Relaxed surfaces of Hg4BeSe5 (I-4)

Miller indices refer to the conventional cell with roughly a = 9.5 Å, c = 6.0 Å. A slab's termination, or an adsorbate's site, needn't be the most stable one. Unless it was free, the lattice is the bulk crystal's, which may come from another functional.

A (210) slab (5 Be, 20 Hg and 25 Se atoms), relaxed in r2SCAN+rVV10:
50
Lattice="5.9569 0 0 0 20.8757 0 0 0 22.9563" pbc="T T F"
Se 4.445 0.025 6.967
Se 4.586 16.637 6.97
Se 4.205 8.612 7.063
Se 4.359 12.09 7.167
Se 4.772 4.201 7.419
Hg 3.423 14.443 7.674
Hg 3.325 6.295 7.837
Hg 3.288 18.716 7.794
Hg 3.241 2.135 7.882
Be 3.265 10.378 7.89
Hg 5.867 8.34 9.076
Be 5.855 4.163 9.343
Se 1.641 10.359 9.286
Hg 5.857 12.399 9.327
Se 1.356 14.621 9.304
Hg 5.745 20.871 9.254
Se 1.165 2.301 9.422
Se 1.194 6.023 9.381
Hg 5.711 16.787 9.372
Se 1.5 18.829 9.661
Se 4.608 4.137 11.247
Hg 2.97 6.273 11.333
Se 4.139 20.627 11.441
Hg 2.868 2.13 11.499
Se 4.571 8.35 11.478
Hg 2.868 14.57 11.457
Se 4.139 16.949 11.515
Be 2.816 18.788 11.478
Hg 2.97 10.427 11.623
Se 4.608 12.563 11.709
Se 1.5 18.747 13.295
Se 1.165 14.4 13.535
Hg 5.857 4.302 13.63
Se 1.194 10.678 13.575
Be 5.855 12.538 13.614
Hg 5.711 20.789 13.584
Se 1.356 2.079 13.652
Se 1.641 6.342 13.67
Hg 5.745 16.705 13.702
Hg 5.867 8.361 13.881
Be 3.265 6.322 15.066
Hg 3.325 10.406 15.119
Hg 3.241 14.565 15.075
Hg 3.288 18.86 15.163
Hg 3.423 2.257 15.282
Se 4.772 12.499 15.537
Se 4.359 4.611 15.79
Se 4.205 8.089 15.893
Se 4.586 0.064 15.987
Se 4.445 16.676 15.99

A (210) slab (8 Be, 32 Hg and 40 Se atoms), relaxed in r2SCAN+rVV10 with the first 28 atoms held:
80
Lattice="5.9569 0 0 0 20.8757 0 0 0 29.219" pbc="T T F"
Hg 2.988 10.547 11.522
Se 4.236 20.643 11.525
Hg 2.969 14.569 11.588
Se 4.7 12.572 11.711
Se 1.721 18.741 13.333
Se 1.257 10.671 13.519
Hg 5.947 16.744 13.456
Hg 0.01 20.766 13.522
Se 1.489 2.088 13.566
Hg 0.01 4.285 13.61
Be 0 12.525 13.566
Se 1.257 14.38 13.613
Hg 5.947 8.306 13.675
Se 1.721 6.31 13.799
Se 4.7 12.478 15.42
Hg 2.969 10.482 15.544
Se 4.236 4.408 15.606
Hg 2.988 14.503 15.61
Be 2.978 6.263 15.653
Se 4.236 8.117 15.7
Se 4.468 16.701 15.653
Hg 2.988 18.898 15.697
Hg 2.969 2.044 15.763
Se 4.7 0.047 15.886
Se 1.721 6.216 17.508
Hg 5.947 4.219 17.631
Hg 0.01 8.241 17.697
Se 1.257 19.021 17.694
Se 4.629 16.635 6.937
Se 4.581 0.026 6.997
Se 4.276 8.603 7.051
Se 4.403 12.118 7.144
Se 4.87 4.256 7.408
Hg 3.451 14.467 7.714
Hg 3.381 18.738 7.808
Hg 3.379 2.161 7.85
Hg 3.369 6.309 7.896
Be 3.341 10.38 7.859
Hg 5.94 8.306 9.057
Se 1.678 10.372 9.214
Hg 5.792 0.022 9.341
Be 0.02 4.193 9.314
Hg 5.913 12.437 9.27
Hg 5.879 16.819 9.259
Se 1.273 2.313 9.375
Se 1.448 14.617 9.396
Se 1.299 6.04 9.484
Se 1.607 18.865 9.69
Se 4.73 4.152 11.223
Hg 3.003 2.168 11.422
Se 4.558 8.403 11.412
Se 4.247 16.934 11.411
Hg 3.077 6.236 11.511
Be 2.965 18.78 11.489
Be 5.943 0.008 17.73
Hg 0.099 12.552 17.708
Se 1.269 1.854 17.808
Se 1.58 10.385 17.808
Hg 0.025 16.621 17.797
Se 1.751 14.636 17.996
Se 4.585 20.799 19.529
Se 4.278 12.748 19.735
Se 4.427 4.171 19.823
Se 4.251 16.475 19.844
Hg 2.934 6.351 19.949
Be 2.999 14.595 19.905
Hg 2.813 18.766 19.878
Hg 2.9 1.969 19.96
Se 4.657 8.416 20.005
Hg 2.962 10.482 20.162
Hg 0.391 12.479 21.323
Hg 0.403 0.05 21.411
Be 0.363 8.408 21.36
Hg 0.4 16.627 21.369
Hg 0.472 4.321 21.505
Se 1.892 14.532 21.811
Se 1.425 6.67 22.075
Se 1.297 10.185 22.168
Se 1.603 18.762 22.222
Se 1.65 2.153 22.282
